Relaxed crystal structures

La2Eu2C2Cl5 (Immm), relaxed in r2SCAN+rVV10:
{"group": "Immm", "cell": {"a": 4.029, "b": 7.695, "c": 17.217}, "sites": [["La", "4g", 0, 0.2865, 0], ["Eu", "4i", 0, 0, 0.318], ["C", "4i", 0, 0, 0.4601], ["Cl", "2b", 0, 0.5, 0.5], ["Cl", "8l", 0, 0.2317, 0.1697]]}

TiBe2C2 (P-3m1), relaxed in r2SCAN+rVV10:
{"group": "P-3m1", "cell": {"a": 3.049, "c": 5.036}, "sites": [["Ti", "1a", 0, 0, 0], ["C", "2d", "1/3", "2/3", 0.258], ["Be", "2d", "1/3", "2/3", 0.6307]]}

HfBe4C3 (P-3m1), relaxed in r2SCAN+rVV10:
{"group": "P-3m1", "cell": {"a": 3.112, "c": 8.142}, "sites": [["Hf", "1a", 0, 0, 0], ["C", "2d", "1/3", "2/3", 0.1897], ["C", "1b", 0, 0, 0.5], ["Be", "2d", "1/3", "2/3", 0.4196], ["Be", "2c", 0, 0, 0.281]]}

HfBe4C3 (R-3m), relaxed in r2SCAN+rVV10:
{"group": "R-3m", "cell": {"a": 3.143, "c": 23.153}, "sites": [["Hf", "3a", 0, 0, 0], ["C", "3b", 0, 0, 0.5], ["C", "6c", 0, 0, 0.2728], ["Be", "6c", 0, 0, 0.1933], ["Be", "6c", 0, 0, 0.4191]]}

Ti2Be4B2C3 (R-3m), relaxed in r2SCAN+rVV10:
{"group": "R-3m", "cell": {"a": 3.036, "c": 32.484}, "sites": [["Ti", "6c", 0, 0, 0.0509], ["B", "6c", 0, 0, 0.3353], ["C", "3b", 0, 0, 0.5], ["C", "6c", 0, 0, 0.2427], ["Be", "6c", 0, 0, 0.1855], ["Be", "6c", 0, 0, 0.4408]]}

Sc2B3C (Pmm2), relaxed in r2SCAN+rVV10:
{"group": "Pmm2", "cell": {"a": 3.03, "b": 3.551, "c": 5.249}, "sites": [["Sc", "1a", 0, 0, 0], ["Sc", "1c", 0.5, 0, 0.4945], ["C", "1b", 0, 0.5, 0.3346], ["B", "1b", 0, 0.5, 0.6573], ["B", "1d", 0.5, 0.5, 0.1682], ["B", "1d", 0.5, 0.5, 0.8267]]}

Sc2BeB2C (Pmm2), relaxed in r2SCAN+rVV10:
{"group": "Pmm2", "cell": {"a": 3.155, "b": 3.501, "c": 5.516}, "sites": [["Sc", "1a", 0, 0, 0], ["Sc", "1c", 0.5, 0, 0.508], ["C", "1b", 0, 0.5, 0.3574], ["B", "1b", 0, 0.5, 0.6607], ["Be", "1d", 0.5, 0.5, 0.1862], ["B", "1d", 0.5, 0.5, 0.8246]]}

Sc3B5C (P-62m), relaxed in r2SCAN+rVV10:
{"group": "P-62m", "cell": {"a": 5.308, "c": 3.544}, "sites": [["Sc", "3f", 0.6674, 0, 0], ["C", "1b", 0, 0, 0.5], ["B", "3g", 0.3231, 0, 0.5], ["B", "2d", "1/3", "2/3", 0.5]]}

Sc2TiB5C (Amm2), relaxed in r2SCAN+rVV10:
{"group": "Amm2", "cell": {"a": 3.445, "b": 9.082, "c": 5.249}, "sites": [["Ti", "2a", 0, 0, 0.667], ["Sc", "4d", 0, 0.3336, 0.6691], ["C", "2b", 0.5, 0, 0.0009], ["B", "2b", 0.5, 0, 0.3295], ["B", "4e", 0.5, 0.1595, 0.8394], ["B", "4e", 0.5, 0.3355, 0.004]]}

LiTi2B5C (Amm2), relaxed in r2SCAN:
{"group": "Amm2", "cell": {"a": 3.266, "b": 8.824, "c": 5.136}, "sites": [["Li", "2a", 0, 0, 0.667], ["Ti", "4d", 0, 0.3324, 0.6758], ["C", "2b", 0.5, 0, 0.0096], ["B", "2b", 0.5, 0, 0.3314], ["B", "4e", 0.5, 0.1592, 0.8458], ["B", "4e", 0.5, 0.3323, 0.008]]}

ScHfBe4C4 (P-3m1), relaxed in r2SCAN+rVV10:
{"group": "P-3m1", "cell": {"a": 3.164, "c": 10.528}, "sites": [["Hf", "1a", 0, 0, 0], ["Sc", "1b", 0, 0, 0.5], ["C", "2d", "1/3", "2/3", 0.1316], ["C", "2d", "1/3", "2/3", 0.6373], ["Be", "2d", "1/3", "2/3", 0.3129], ["Be", "2d", "1/3", "2/3", 0.809]]}

NbBe4C3 (R-3m), relaxed in r2SCAN:
{"group": "R-3m", "cell": {"a": 3.076, "c": 23.198}, "sites": [["Nb", "3a", 0, 0, 0], ["C", "3b", 0, 0, 0.5], ["C", "6c", 0, 0, 0.2722], ["Be", "6c", 0, 0, 0.1931], ["Be", "6c", 0, 0, 0.4175]]}

Sc3BeB4C (P-6), relaxed in r2SCAN+rVV10:
{"group": "P-6", "cell": {"a": 5.46, "c": 3.53}, "sites": [["Sc", "3j", 0.6667, -0.006, 0], ["C", "1b", 0, 0, 0.5], ["B", "3k", 0.3068, 0.986, 0.5], ["B", "1d", "1/3", "2/3", 0.5], ["Be", "1f", "2/3", "1/3", 0.5]]}
